Relaxed surfaces of CaNb2Ir2 (I4/mmm)

Miller indices refer to the conventional cell with roughly a = 4.5 Å, c = 10.4 Å. A slab's termination, or an adsorbate's site, needn't be the most stable one. Unless it was free, the lattice is the bulk crystal's, which may come from another functional.

A (001) slab (6 Ca, 12 Ir and 12 Nb atoms), relaxed in r2SCAN:
30
Lattice="4.4593 0 0 0 8.9186 0 0 0 30.5576" pbc="T T F"
Ca 0 8.914 7.583
Ir 2.23 2.132 8.881
Ir 2.23 6.787 8.884
Nb 2.23 4.459 9.982
Nb 0 2.227 10.088
Nb 0 6.691 10.093
Nb 2.23 0 10.164
Ir 0 4.458 11.339
Ir 0 0.001 11.42
Ca 2.23 2.288 12.673
Ca 2.23 6.631 12.678
Ir 0 0.001 14.002
Ir 0 4.458 13.987
Nb 2.23 0.001 15.276
Nb 0 2.231 15.276
Nb 2.23 4.458 15.282
Nb 0 6.688 15.282
Ir 2.23 2.231 16.571
Ir 2.23 6.688 16.556
Ca 0 0.058 17.88
Ca 0 4.401 17.884
Ir 2.23 6.688 19.138
Ir 2.23 2.231 19.218
Nb 0 6.689 20.394
Nb 2.23 4.462 20.469
Nb 2.23 8.917 20.465
Nb 0 2.23 20.576
Ir 0 4.557 21.676
Ir 0 8.821 21.673
Ca 2.23 6.694 22.975

A (001) slab (3 Ca, 6 Ir and 6 Nb atoms), relaxed in r2SCAN with the first 5 atoms held:
15
Lattice="4.4593 0 0 0 4.4593 0 0 0 29.2608" pbc="T T F"
Ca 2.23 2.23 12.689
Ir 0 0 13.986
Nb 2.23 0 15.279
Nb 0 2.23 15.279
Ir 2.23 2.23 16.572
Ca 0 0 7.594
Ir 2.23 2.23 8.859
Nb 2.23 0 10.089
Nb 0 2.23 10.089
Ir 0 0 11.381
Ca 0 0 17.891
Ir 2.23 2.23 19.196
Nb 2.23 0 20.49
Nb 0 2.23 20.49
Ir 0 0 21.671

A (103) slab (6 Ca, 12 Ir and 12 Nb atoms), relaxed in r2SCAN:
30
Lattice="4.4593 0 0 -2.2297 8.4597 0 0 0 30.0355" pbc="T T F"
Nb 2.23 1.551 7.455
Ir 0 7.56 8.01
Ca 2.23 4.851 8.173
Ir 0 2.283 8.562
Nb 2.23 8.306 8.912
Nb 0 6.504 10.259
Ir 0 3.944 10.576
Ca 2.23 1.435 10.851
Ir 2.23 7.296 11.299
Nb 2.23 4.748 11.602
Nb 0 2.98 12.958
Ir 0 0.435 13.322
Ca 0 6.329 13.664
Ir 2.23 3.777 13.987
Nb 2.23 1.228 14.328
Nb 2.23 7.929 15.707
Ir 2.23 5.38 16.049
Ca 0 2.828 16.372
Ir 2.23 0.263 16.714
Nb 0 6.178 17.077
Nb 2.23 4.41 18.434
Ir 2.23 1.862 18.737
Ca 2.23 7.722 19.184
Ir 0 5.213 19.46
Nb 0 2.654 19.777
Nb 2.23 0.851 21.124
Ir 0 6.875 21.473
Ca 2.23 4.306 21.863
Ir 0 1.597 22.026
Nb 2.23 7.606 22.581

A (105) slab (12 Ca, 24 Ir and 24 Nb atoms), relaxed in r2SCAN:
60
Lattice="4.4593 0 0 0 24.5852 0 0 0 26.293" pbc="T T F"
Ca 0 0.061 7.646
Ir 0 15.002 7.818
Nb 2.23 5.081 7.926
Ir 2.23 2.57 7.976
Nb 0 17.463 7.956
Nb 2.23 15.435 8.895
Nb 0 3.123 9.019
Ir 0 5.571 9.168
Ir 2.23 17.891 9.173
Ca 2.23 8.101 9.348
Ca 0 20.497 9.38
Ir 0 10.797 9.674
Ir 2.23 23.126 9.727
Nb 0 13.37 9.754
Nb 2.23 1.082 9.958
Nb 2.23 11.352 10.724
Nb 0 23.637 10.849
Ir 2.23 13.917 10.978
Ir 0 1.612 11.128
Ca 2.23 4.252 11.248
Ca 0 16.511 11.202
Ir 0 6.756 11.499
Ir 2.23 19.07 11.505
Nb 0 9.321 11.689
Nb 2.23 21.615 11.763
Nb 2.23 7.326 12.669
Nb 0 19.611 12.684
Ir 2.23 9.888 12.844
Ir 0 22.162 12.947
Ca 0 12.483 13.039
Ca 2.23 0.13 13.254
Ir 2.23 15.036 13.346
Ir 0 2.724 13.449
Nb 0 5.287 13.624
Nb 2.23 17.587 13.609
Nb 0 15.583 14.53
Nb 2.23 3.291 14.604
Ir 2.23 5.857 14.794
Ir 0 18.128 14.788
Ca 0 8.361 15.045
Ca 2.23 20.687 15.091
Ir 2.23 11.001 15.165
Ir 0 23.281 15.315
Nb 2.23 13.561 15.444
Nb 0 1.261 15.569
Nb 0 11.531 16.335
Nb 2.23 23.828 16.539
Ir 2.23 1.815 16.619
Ir 0 14.072 16.566
Ca 0 4.512 16.945
Ca 2.23 16.701 16.913
Ir 2.23 7.041 17.125
Ir 0 19.307 17.12
Nb 2.23 9.49 17.274
Nb 0 21.763 17.398
Ir 0 10.043 18.317
Nb 2.23 19.735 18.337
Nb 0 7.532 18.367
Ir 2.23 22.196 18.475
Ca 2.23 12.552 18.647

A (104) slab (10 Ca, 20 Ir and 20 Nb atoms), relaxed in r2SCAN with the first 15 atoms held:
50
Lattice="4.4593 0 0 0 20.6268 0 0 0 26.217" pbc="T T F"
Nb 0 8.43 11.989
Ir 0 11.008 11.987
Ca 2.23 13.587 11.989
Ir 0 16.166 11.991
Nb 0 18.744 11.989
Ca 0 1.346 13.108
Ir 2.23 3.925 13.11
Nb 2.23 6.502 13.108
Nb 2.23 16.816 13.108
Ir 2.23 19.393 13.107
Nb 0 4.574 14.228
Ir 0 7.152 14.226
Ca 2.23 9.731 14.228
Ir 0 12.31 14.23
Nb 0 14.888 14.228
Nb 0 5.841 7.504
Ir 0 3.378 7.61
Nb 2.23 3.914 8.638
Ca 0 9.011 8.61
Nb 2.23 14.206 8.582
Ir 2.23 6.386 8.673
Ir 2.23 11.705 8.779
Nb 0 1.953 9.704
Ca 2.23 17.334 9.743
Nb 0 12.321 9.78
Ir 0 14.781 9.776
Ir 0 20.02 9.855
Ca 0 5.204 10.832
Nb 2.23 0.04 10.859
Ir 2.23 2.609 10.865
Ir 2.23 7.774 10.874
Nb 2.23 10.347 10.866
Ir 2.23 0.081 15.32
Ir 2.23 15.545 15.35
Nb 2.23 2.659 15.35
Nb 2.23 12.971 15.358
Ca 0 18.067 15.402
Nb 0 0.713 16.442
Ir 0 3.271 16.41
Ir 0 8.538 16.442
Nb 0 10.998 16.443
Ca 2.23 5.944 16.485
Ir 2.23 11.613 17.444
Nb 2.23 19.371 17.539
Nb 2.23 9.11 17.632
Ca 0 14.332 17.62
Ir 2.23 16.914 17.573
Ir 0 20.006 18.534
Ca 2.23 1.929 18.628
Nb 0 17.498 18.769
